Relaxed structures from a DFT study of B on C's site at the Si core of the Frank partial of vacancy type in SiC (P63mc)

They can include metastable forms and reference structures, such as a clean host or a free molecule. Learned potentials proposed many of the starting structures, and made any amorphous part.

The defect in the perfect supercell (BC383Si384, net moment 1 μB), relaxed in r2SCAN:
768
Lattice="15.992 -20.1532 0 15.992 20.1532 0 0 0 12.3107" pbc="T T T"
B 16.005 -18.289 0.043
Si 15.995 -15.119 0.011
C 10.659 -13.225 0.003
C 15.993 -13.226 0.002
Si 14.215 -12.592 0.004
Si 19.548 -12.591 -0.001
C 8.884 -10.701 0.001
C 14.215 -10.698 0.002
C 19.547 -10.697 0
Si 10.66 -10.075 0.001
Si 15.992 -10.074 0.001
Si 21.324 -10.076 -0.001
C 10.661 -8.187 0
C 15.992 -8.186 0.001
C 21.323 -8.187 0
Si 7.108 -7.558 0
Si 12.438 -7.556 0.001
Si 17.769 -7.556 0
Si 23.1 -7.557 0
C 7.108 -5.664 -0.001
C 12.438 -5.662 0
C 17.769 -5.662 0
C 23.1 -5.663 0.001
Si 10.661 -5.039 0
Si 15.992 -5.038 0
Si 21.323 -5.039 0.001
Si 26.654 -5.041 0.001
C 10.662 -3.15 -0.001
C 21.323 -3.15 0.001
C 26.653 -3.153 0.002
C 15.992 -3.15 0
Si 14.215 -2.519 0
Si 19.546 -2.519 0.001
Si 24.877 -2.52 0.002
C 30.189 -0.66 0.005
C 14.215 -0.625 -0.001
C 19.545 -0.625 0.001
C 24.876 -0.625 0.002
Si 15.992 -0.001 0
Si 21.322 -0.001 0.001
Si 26.653 -0.002 0.004
C 15.992 1.887 0
C 21.321 1.887 0.002
C 26.649 1.888 0.005
Si 12.439 2.518 -0.001
Si 17.769 2.518 0.001
Si 23.098 2.518 0.003
Si 28.424 2.523 0.013
C 12.439 4.413 -0.001
C 17.769 4.412 0.001
C 23.099 4.413 0.003
C 28.429 4.419 0.006
Si 15.992 5.036 0
Si 21.322 5.037 0.002
Si 26.651 5.04 0.005
C 10.662 6.925 -0.001
C 15.992 6.924 0
C 21.322 6.925 0.001
Si 14.215 7.555 0
Si 19.545 7.556 0.001
Si 24.875 7.558 0.002
C 14.215 9.449 0
C 19.546 9.45 0
C 8.884 9.451 -0.001
Si 10.661 10.074 -0.001
Si 15.992 10.072 0
Si 21.323 10.074 0
C 10.661 11.962 0
C 15.992 11.96 0
C 21.323 11.962 0
Si 12.438 12.592 0
Si 17.769 12.591 0
C 12.438 14.485 0
C 17.77 14.483 -0.001
Si 15.992 15.106 -0.001
C 15.992 16.991 -0.001
Si 14.207 17.614 0.003
Si 13.319 -15.101 1.549
Si 18.663 -15.106 1.537
C 13.32 -13.216 1.543
C 18.66 -13.219 1.54
Si 11.546 -12.59 1.542
Si 16.881 -12.592 1.541
C 11.547 -10.697 1.54
C 16.881 -10.697 1.54
C 22.212 -10.7 1.538
Si 7.995 -10.077 1.54
Si 13.326 -10.075 1.54
Si 18.658 -10.075 1.539
C 7.996 -8.189 1.539
C 13.326 -8.187 1.54
C 18.658 -8.186 1.539
C 23.988 -8.189 1.539
Si 9.772 -7.557 1.539
Si 15.103 -7.556 1.539
Si 20.435 -7.556 1.539
Si 25.765 -7.559 1.539
C 9.773 -5.662 1.539
C 15.104 -5.662 1.539
C 20.434 -5.662 1.539
C 25.765 -5.664 1.54
Si 7.996 -5.04 1.538
Si 13.326 -5.038 1.539
Si 18.657 -5.038 1.539
Si 23.988 -5.04 1.54
C 2.669 -3.161 1.537
C 7.996 -3.151 1.537
C 23.988 -3.151 1.54
C 29.315 -3.162 1.544
C 13.327 -3.15 1.538
C 18.657 -3.15 1.539
Si 6.219 -2.52 1.536
Si 11.55 -2.519 1.538
Si 16.881 -2.519 1.539
Si 22.211 -2.52 1.54
Si 27.541 -2.523 1.542
C 6.22 -0.625 1.535
C 11.55 -0.625 1.537
C 16.88 -0.625 1.539
C 22.21 -0.625 1.54
C 27.537 -0.628 1.544
Si 2.66 -0.005 1.532
Si 7.996 -0.002 1.536
Si 13.327 -0.001 1.538
Si 18.657 -0.001 1.539
Si 23.987 -0.002 1.541
Si 29.316 -0.003 1.541
C 2.673 1.886 1.538
C 7.998 1.887 1.536
C 13.327 1.887 1.538
C 18.657 1.887 1.54
C 23.985 1.887 1.542
Si 4.45 2.522 1.532
Si 9.775 2.519 1.537
Si 15.104 2.518 1.539
Si 20.433 2.518 1.541
Si 25.76 2.519 1.545
C 4.446 4.416 1.536
C 9.774 4.413 1.537
C 15.104 4.413 1.539
C 20.434 4.413 1.541
C 25.763 4.414 1.543
Si 7.997 5.038 1.536
Si 13.327 5.036 1.538
Si 18.657 5.036 1.54
Si 23.986 5.037 1.542
C 7.997 6.926 1.537
C 13.327 6.925 1.538
C 18.657 6.925 1.539
C 23.987 6.926 1.541
Si 6.22 7.558 1.537
Si 11.55 7.556 1.538
Si 16.88 7.555 1.539
Si 22.21 7.557 1.54
C 11.55 9.45 1.538
C 16.881 9.449 1.539
C 22.211 9.451 1.54
Si 7.996 10.076 1.538
Si 13.327 10.073 1.539
Si 18.657 10.073 1.539
C 13.326 11.961 1.539
C 18.658 11.961 1.539
Si 15.103 12.59 1.539
Si 20.435 12.592 1.538
C 15.103 14.483 1.539
C 20.436 14.486 1.538
Si 13.325 15.106 1.542
Si 18.659 15.106 1.537
Si 16.883 17.614 1.544
Si 15.052 -17.608 1.571
C 15.087 -15.71 1.558
C 0.896 -0.658 1.555
C 29.278 1.888 1.566
C 15.987 -18.266 3.1
Si 17.761 -17.63 3.066
C 17.766 -15.734 3.071
Si 15.988 -15.105 3.083
C 10.659 -13.224 3.081
C 15.993 -13.218 3.082
C 21.324 -13.225 3.076
Si 14.214 -12.591 3.081
Si 19.547 -12.591 3.078
C 8.883 -10.7 3.079
C 14.215 -10.697 3.08
C 19.547 -10.697 3.078
Si 10.66 -10.075 3.079
Si 15.992 -10.074 3.079
Si 21.324 -10.076 3.077
C 10.661 -8.187 3.079
C 15.992 -8.186 3.078
C 21.323 -8.187 3.078
Si 7.107 -7.558 3.078
Si 12.438 -7.556 3.078
Si 17.769 -7.556 3.078
Si 23.1 -7.557 3.078
C 7.108 -5.664 3.077
C 12.438 -5.662 3.078
C 17.769 -5.661 3.078
C 23.099 -5.663 3.078
Si 5.331 -5.041 3.076
Si 10.661 -5.039 3.077
Si 15.992 -5.038 3.078
Si 21.323 -5.039 3.078
Si 26.653 -5.041 3.079
C 5.331 -3.152 3.075
C 10.662 -3.15 3.077
C 21.322 -3.15 3.079
C 26.652 -3.153 3.08
C 15.992 -3.15 3.078
Si 3.553 -2.522 3.075
Si 8.885 -2.52 3.076
Si 14.215 -2.519 3.077
Si 19.546 -2.519 3.078
Si 24.875 -2.521 3.08
C 3.554 -0.626 3.073
C 8.885 -0.625 3.075
C 14.215 -0.625 3.077
C 19.545 -0.625 3.078
C 24.873 -0.626 3.081
C 30.205 -0.628 3.08
Si 5.33 -0.002 3.073
Si 10.662 -0.001 3.076
Si 15.992 -0.001 3.078
Si 21.322 -0.001 3.079
Si 26.649 -0.002 3.082
C 5.333 1.887 3.074
C 10.663 1.887 3.075
C 15.992 1.887 3.078
C 21.321 1.887 3.08
C 26.637 1.887 3.09
Si 7.111 2.519 3.074
Si 12.439 2.518 3.076
Si 17.769 2.518 3.078
Si 23.097 2.518 3.081
Si 28.408 2.52 3.093
C 7.109 4.414 3.075
C 12.439 4.413 3.077
C 17.769 4.412 3.079
C 23.098 4.413 3.081
C 28.423 4.417 3.086
Si 5.333 5.039 3.075
Si 10.662 5.037 3.076
Si 15.992 5.036 3.078
Si 21.322 5.037 3.08
Si 26.649 5.04 3.084
C 10.662 6.925 3.076
C 15.992 6.924 3.078
C 21.322 6.925 3.079
Si 8.885 7.557 3.076
Si 14.215 7.555 3.077
Si 19.545 7.556 3.078
Si 24.875 7.558 3.08
C 14.215 9.449 3.077
C 19.546 9.45 3.078
C 8.884 9.451 3.077
Si 10.661 10.074 3.077
Si 15.992 10.073 3.078
Si 21.322 10.074 3.078
C 10.661 11.962 3.078
C 15.992 11.96 3.078
C 21.323 11.963 3.078
Si 12.438 12.592 3.079
Si 17.769 12.592 3.078
C 12.437 14.485 3.08
C 17.769 14.486 3.077
Si 15.99 15.106 3.079
C 15.989 16.991 3.081
Si 14.214 17.629 3.078
Si 15.99 20.15 3.074
Si 15.097 -17.632 4.626
C 15.101 -15.737 4.622
Si 13.324 -15.113 4.621
Si 18.657 -15.114 4.612
C 13.326 -13.224 4.62
C 18.658 -13.224 4.615
Si 11.549 -12.594 4.619
Si 16.882 -12.59 4.618
C 11.549 -10.699 4.618
C 16.882 -10.697 4.618
C 22.212 -10.7 4.616
Si 7.995 -10.077 4.618
Si 13.326 -10.075 4.618
Si 18.658 -10.074 4.617
C 7.996 -8.189 4.617
C 13.326 -8.187 4.617
C 18.658 -8.186 4.617
C 23.988 -8.189 4.616
Si 9.773 -7.557 4.617
Si 15.103 -7.556 4.617
Si 20.435 -7.556 4.617
Si 25.765 -7.559 4.617
C 9.773 -5.662 4.616
C 15.103 -5.661 4.617
C 20.434 -5.662 4.617
C 25.764 -5.664 4.618
Si 7.996 -5.04 4.616
Si 13.327 -5.038 4.617
Si 18.657 -5.038 4.617
Si 23.988 -5.04 4.617
C 2.665 -3.153 4.614
C 7.996 -3.151 4.615
C 13.327 -3.15 4.616
C 23.987 -3.151 4.618
C 29.317 -3.153 4.618
C 18.657 -3.15 4.617
Si 6.219 -2.521 4.614
Si 11.55 -2.519 4.615
Si 16.88 -2.519 4.617
Si 22.21 -2.52 4.618
Si 27.541 -2.521 4.618
C 0.887 -0.627 4.616
C 6.22 -0.626 4.612
C 11.55 -0.625 4.614
C 16.88 -0.625 4.617
C 22.209 -0.625 4.619
C 27.54 -0.626 4.62
Si 2.663 -0.001 4.611
Si 7.997 -0.002 4.613
Si 13.327 -0.001 4.615
Si 18.657 -0.001 4.617
Si 23.986 -0.002 4.62
Si 29.317 -0.002 4.619
C 2.664 1.889 4.608
C 7.998 1.887 4.613
C 13.328 1.887 4.615
C 18.657 1.887 4.618
C 23.982 1.887 4.623
C 29.312 1.889 4.625
Si 4.442 2.519 4.61
Si 9.775 2.519 4.614
Si 15.104 2.518 4.616
Si 20.433 2.518 4.619
Si 25.756 2.519 4.625
C 4.442 4.415 4.612
C 9.774 4.413 4.615
C 15.104 4.412 4.616
C 20.434 4.413 4.619
C 25.761 4.414 4.623
Si 7.997 5.038 4.614
Si 13.327 5.036 4.616
Si 18.657 5.036 4.617
Si 23.985 5.038 4.62
C 7.997 6.926 4.615
C 13.327 6.924 4.616
C 18.657 6.925 4.617
C 23.987 6.926 4.619
Si 6.221 7.558 4.615
Si 11.55 7.556 4.615
Si 16.88 7.555 4.617
Si 22.21 7.557 4.618
C 16.881 9.449 4.617
C 11.55 9.45 4.616
C 22.211 9.451 4.617
Si 7.997 10.076 4.616
Si 13.327 10.073 4.616
Si 18.657 10.073 4.617
C 13.326 11.961 4.617
C 18.658 11.962 4.617
Si 15.103 12.591 4.617
Si 20.434 12.594 4.616
C 15.102 14.485 4.618
C 20.434 14.489 4.615
Si 13.326 15.111 4.617
Si 18.657 15.111 4.615
Si 16.879 17.63 4.615
Si 17.771 -17.634 6.149
C 5.333 1.887 6.148
C 15.993 -18.267 6.159
C 17.77 -15.738 6.152
Si 15.994 -15.112 6.156
C 10.661 -13.226 6.158
C 15.993 -13.224 6.157
C 21.324 -13.226 6.153
Si 14.216 -12.593 6.157
Si 19.548 -12.594 6.153
C 8.884 -10.701 6.156
C 14.215 -10.699 6.157
C 19.547 -10.699 6.155
Si 10.661 -10.076 6.157
Si 15.992 -10.074 6.156
Si 21.324 -10.076 6.154
C 10.661 -8.188 6.156
C 15.992 -8.186 6.156
C 21.323 -8.188 6.155
Si 7.107 -7.558 6.155
Si 12.438 -7.556 6.156
Si 17.769 -7.555 6.155
Si 23.1 -7.558 6.155
C 7.107 -5.663 6.155
C 12.438 -5.662 6.155
C 17.769 -5.661 6.156
C 23.099 -5.663 6.156
Si 5.33 -5.04 6.154
Si 10.661 -5.039 6.155
Si 15.992 -5.038 6.155
Si 21.323 -5.039 6.156
Si 26.653 -5.041 6.156
C 5.331 -3.152 6.153
C 10.662 -3.15 6.154
C 21.322 -3.15 6.156
C 26.653 -3.152 6.157
C 15.992 -3.15 6.155
Si 3.553 -2.521 6.153
Si 8.885 -2.52 6.153
Si 14.215 -2.519 6.155
Si 19.546 -2.519 6.156
Si 24.876 -2.52 6.157
C 3.554 -0.625 6.15
C 8.886 -0.625 6.152
C 14.215 -0.625 6.154
C 19.545 -0.625 6.156
C 24.876 -0.625 6.158
C 30.206 -0.626 6.158
Si 0 -0.004 6.156
Si 5.331 -0.002 6.15
Si 10.662 -0.001 6.153
Si 15.992 -0.001 6.155
Si 21.322 -0.001 6.157
Si 26.653 -0.002 6.159
C 10.664 1.887 6.152
C 15.992 1.887 6.155
C 21.32 1.887 6.159
C 26.65 1.888 6.162
Si 7.11 2.519 6.151
Si 12.44 2.518 6.154
Si 17.768 2.518 6.156
Si 23.096 2.519 6.16
Si 28.427 2.519 6.162
C 7.109 4.414 6.152
C 12.439 4.413 6.154
C 17.769 4.412 6.156
C 23.098 4.413 6.159
C 28.429 4.414 6.162
Si 5.332 5.038 6.151
Si 10.663 5.037 6.154
Si 15.992 5.036 6.155
Si 21.321 5.037 6.158
Si 26.652 5.039 6.16
C 10.662 6.925 6.154
C 15.992 6.924 6.155
C 21.322 6.925 6.157
Si 8.886 7.557 6.154
Si 14.215 7.555 6.155
Si 19.545 7.556 6.156
Si 24.876 7.558 6.157
C 14.215 9.449 6.155
C 19.546 9.45 6.156
C 8.885 9.452 6.154
Si 10.662 10.075 6.155
Si 15.992 10.073 6.155
Si 21.322 10.075 6.156
C 10.661 11.963 6.155
C 15.992 11.96 6.155
C 21.323 11.963 6.155
Si 12.438 12.593 6.155
Si 17.769 12.593 6.155
C 12.437 14.488 6.156
C 17.769 14.487 6.154
Si 15.991 15.11 6.155
C 15.991 17 6.155
Si 14.215 17.631 6.156
Si 15.103 -17.631 7.69
C 15.105 -15.738 7.696
Si 13.327 -15.113 7.699
Si 18.661 -15.113 7.69
C 13.327 -13.225 7.697
C 18.66 -13.224 7.692
Si 11.549 -12.595 7.697
Si 16.883 -12.59 7.693
C 11.55 -10.7 7.696
C 16.882 -10.697 7.694
C 22.212 -10.7 7.693
Si 7.996 -10.078 7.695
Si 13.327 -10.075 7.695
Si 18.659 -10.074 7.693
C 7.996 -8.189 7.694
C 13.326 -8.187 7.695
C 18.658 -8.186 7.694
C 23.988 -8.189 7.694
Si 9.773 -7.557 7.694
Si 15.103 -7.556 7.695
Si 20.435 -7.556 7.694
Si 25.765 -7.559 7.694
C 9.773 -5.663 7.694
C 15.103 -5.662 7.694
C 20.434 -5.662 7.695
C 25.764 -5.664 7.695
Si 7.996 -5.04 7.693
Si 13.326 -5.038 7.694
Si 18.657 -5.038 7.695
Si 23.988 -5.04 7.695
C 2.666 -3.153 7.692
C 7.997 -3.151 7.692
C 13.327 -3.15 7.694
C 23.988 -3.151 7.696
C 29.318 -3.153 7.695
C 18.657 -3.15 7.695
Si 6.22 -2.521 7.691
Si 11.55 -2.519 7.693
Si 16.88 -2.519 7.694
Si 22.211 -2.52 7.695
Si 27.542 -2.521 7.696
C 0.889 -0.627 7.693
C 6.221 -0.626 7.689
C 11.55 -0.625 7.692
C 16.88 -0.625 7.694
C 22.21 -0.625 7.696
C 27.542 -0.625 7.697
Si 2.666 -0.003 7.691
Si 7.998 -0.002 7.69
Si 13.327 -0.001 7.693
Si 18.657 -0.001 7.695
Si 23.987 -0.002 7.697
Si 29.32 -0.004 7.699
C 2.67 1.888 7.685
C 8.002 1.887 7.687
C 13.327 1.887 7.693
C 18.656 1.887 7.695
C 23.986 1.887 7.699
C 29.32 1.888 7.702
Si 4.448 2.519 7.687
Si 9.776 2.519 7.69
Si 15.104 2.518 7.694
Si 20.433 2.518 7.697
Si 25.763 2.519 7.698
C 4.445 4.415 7.69
C 9.775 4.413 7.692
C 15.104 4.413 7.694
C 20.433 4.413 7.696
C 25.764 4.414 7.699
Si 7.998 5.038 7.691
Si 13.327 5.036 7.693
Si 18.657 5.036 7.695
Si 23.986 5.037 7.698
C 7.997 6.926 7.692
C 13.327 6.925 7.693
C 18.657 6.925 7.695
C 23.988 6.926 7.696
Si 6.221 7.559 7.691
Si 11.55 7.556 7.693
Si 16.88 7.555 7.694
Si 22.21 7.557 7.695
C 16.881 9.449 7.694
C 11.55 9.45 7.693
C 22.211 9.451 7.695
Si 7.997 10.076 7.693
Si 13.327 10.073 7.694
Si 18.657 10.073 7.694
C 13.326 11.961 7.694
C 18.658 11.962 7.694
Si 15.103 12.591 7.693
Si 20.434 12.594 7.694
C 15.102 14.484 7.692
C 20.434 14.488 7.693
Si 13.326 15.111 7.694
Si 18.657 15.111 7.693
Si 16.88 17.63 7.694
C 16.002 -18.267 9.226
Si 17.782 -17.63 9.224
C 17.773 -15.734 9.23
Si 16 -15.103 9.229
C 10.661 -13.226 9.236
C 15.995 -13.219 9.232
C 21.325 -13.224 9.23
Si 14.216 -12.592 9.235
Si 19.549 -12.589 9.229
C 8.884 -10.701 9.234
C 14.215 -10.698 9.234
C 19.547 -10.696 9.231
Si 10.661 -10.076 9.234
Si 15.993 -10.075 9.234
Si 21.324 -10.075 9.232
C 10.661 -8.188 9.233
C 15.992 -8.186 9.233
C 21.323 -8.187 9.233
Si 7.107 -7.558 9.233
Si 12.438 -7.556 9.233
Si 17.769 -7.556 9.233
Si 23.1 -7.557 9.233
C 7.108 -5.664 9.232
C 12.438 -5.662 9.233
C 17.769 -5.662 9.233
C 23.1 -5.663 9.234
Si 5.331 -5.041 9.232
Si 10.661 -5.039 9.232
Si 15.992 -5.038 9.233
Si 21.323 -5.039 9.234
Si 26.653 -5.041 9.233
C 5.332 -3.153 9.23
C 10.662 -3.15 9.232
C 21.323 -3.15 9.234
C 26.653 -3.152 9.234
C 15.992 -3.15 9.233
Si 3.555 -2.523 9.231
Si 8.885 -2.52 9.231
Si 14.215 -2.519 9.233
Si 19.546 -2.519 9.234
Si 24.876 -2.52 9.235
C 3.558 -0.627 9.228
C 8.885 -0.625 9.23
C 14.215 -0.625 9.232
C 19.545 -0.625 9.234
C 24.876 -0.625 9.235
C 30.209 -0.628 9.237
Si 5.334 -0.002 9.227
Si 10.662 -0.001 9.231
Si 15.992 -0.001 9.233
Si 21.322 -0.001 9.235
Si 26.654 -0.004 9.237
C 5.346 1.887 9.22
C 10.663 1.887 9.23
C 15.992 1.887 9.233
C 21.322 1.887 9.235
C 26.652 1.887 9.239
Si 7.116 2.519 9.225
Si 12.439 2.518 9.232
Si 17.768 2.518 9.234
Si 23.098 2.519 9.236
Si 28.427 2.522 9.234
C 7.112 4.414 9.229
C 12.439 4.413 9.232
C 17.769 4.413 9.234
C 23.099 4.413 9.236
C 28.429 4.414 9.238
Si 5.335 5.04 9.227
Si 10.662 5.037 9.231
Si 15.992 5.036 9.233
Si 21.322 5.037 9.235
Si 26.651 5.039 9.238
C 10.662 6.925 9.232
C 15.992 6.924 9.233
C 21.322 6.925 9.234
Si 8.885 7.557 9.231
Si 14.215 7.555 9.232
Si 19.545 7.556 9.233
Si 24.875 7.558 9.235
C 14.215 9.449 9.233
C 19.546 9.45 9.233
C 8.884 9.451 9.232
Si 10.661 10.074 9.232
Si 15.992 10.073 9.233
Si 21.323 10.074 9.233
C 10.661 11.962 9.233
C 15.992 11.96 9.232
C 21.323 11.962 9.232
Si 12.438 12.592 9.232
Si 17.769 12.591 9.232
C 12.437 14.485 9.232
C 17.769 14.485 9.232
Si 15.991 15.106 9.231
C 15.991 16.991 9.229
Si 14.216 17.627 9.235
Si 15.997 20.143 9.239
Si 15.09 -17.594 10.726
C 2.702 1.889 10.744
C 15.099 -15.717 10.76
Si 13.32 -15.105 10.778
Si 18.668 -15.1 10.765
C 13.325 -13.22 10.775
C 18.662 -13.215 10.766
Si 11.547 -12.592 10.775
Si 16.883 -12.592 10.774
C 11.549 -10.698 10.774
C 16.881 -10.697 10.773
C 22.212 -10.7 10.771
Si 7.995 -10.077 10.773
Si 13.326 -10.075 10.774
Si 18.658 -10.075 10.771
C 7.996 -8.189 10.772
C 13.326 -8.187 10.773
C 18.658 -8.186 10.772
C 23.988 -8.189 10.772
Si 9.773 -7.557 10.772
Si 15.103 -7.556 10.772
Si 20.435 -7.556 10.772
Si 25.765 -7.559 10.772
C 9.773 -5.663 10.771
C 15.103 -5.662 10.772
C 20.434 -5.662 10.772
C 25.765 -5.664 10.772
Si 7.996 -5.04 10.771
Si 13.326 -5.038 10.772
Si 18.657 -5.038 10.772
Si 23.988 -5.04 10.773
C 2.671 -3.162 10.769
C 7.997 -3.151 10.77
C 13.327 -3.15 10.771
C 23.988 -3.151 10.773
C 29.316 -3.162 10.77
C 18.657 -3.15 10.772
Si 6.219 -2.52 10.769
Si 11.55 -2.519 10.771
Si 16.88 -2.519 10.772
Si 22.211 -2.52 10.773
Si 27.542 -2.523 10.774
C 0.899 -0.659 10.758
C 6.22 -0.625 10.768
C 11.55 -0.625 10.77
C 16.88 -0.625 10.772
C 22.211 -0.625 10.773
C 27.542 -0.626 10.774
Si 2.665 -0.005 10.767
Si 7.997 -0.001 10.769
Si 13.327 -0.001 10.771
Si 18.657 -0.001 10.773
Si 23.988 -0.002 10.774
Si 29.324 -0.01 10.78
C 8 1.888 10.768
C 13.327 1.887 10.771
C 18.657 1.887 10.773
C 23.986 1.888 10.775
C 29.316 1.885 10.783
Si 4.463 2.52 10.754
Si 9.775 2.519 10.769
Si 15.104 2.518 10.772
Si 20.433 2.518 10.774
Si 25.762 2.519 10.778
C 4.449 4.417 10.765
C 9.774 4.413 10.77
C 15.104 4.412 10.772
C 20.434 4.413 10.774
C 25.764 4.414 10.776
Si 7.998 5.038 10.769
Si 13.327 5.036 10.771
Si 18.657 5.036 10.773
Si 23.986 5.038 10.775
C 7.997 6.926 10.77
C 13.327 6.925 10.771
C 18.657 6.925 10.772
C 23.987 6.926 10.774
Si 6.22 7.559 10.77
Si 11.55 7.556 10.771
Si 16.88 7.555 10.772
Si 22.21 7.557 10.773
C 11.55 9.45 10.771
C 16.881 9.449 10.772
C 22.211 9.451 10.772
Si 7.997 10.076 10.771
Si 13.326 10.073 10.771
Si 18.657 10.073 10.772
C 13.326 11.961 10.771
C 18.658 11.961 10.771
Si 15.103 12.59 10.771
Si 20.435 12.592 10.771
C 15.103 14.483 10.771
C 20.437 14.485 10.771
Si 13.326 15.106 10.77
Si 18.66 15.106 10.771
Si 16.886 17.615 10.765
Si 17.819 -17.603 12.268
C 17.791 -15.711 12.302
C 21.324 -13.225 12.309
Si 5.331 -5.042 12.309
C 5.332 -3.152 12.308
Si 3.553 -2.524 12.308
Si 8.884 -2.52 12.309
C 3.554 -0.627 12.306
C 8.885 -0.625 12.308
Si 5.33 -0.002 12.306
Si 10.662 -0.001 12.309
C 5.336 1.889 12.304
C 10.663 1.887 12.309
Si 7.112 2.519 12.307
C 7.11 4.414 12.308
Si 5.334 5.04 12.307
Si 10.662 5.037 12.309
Si 8.885 7.557 12.309
Si 15.99 20.095 12.308
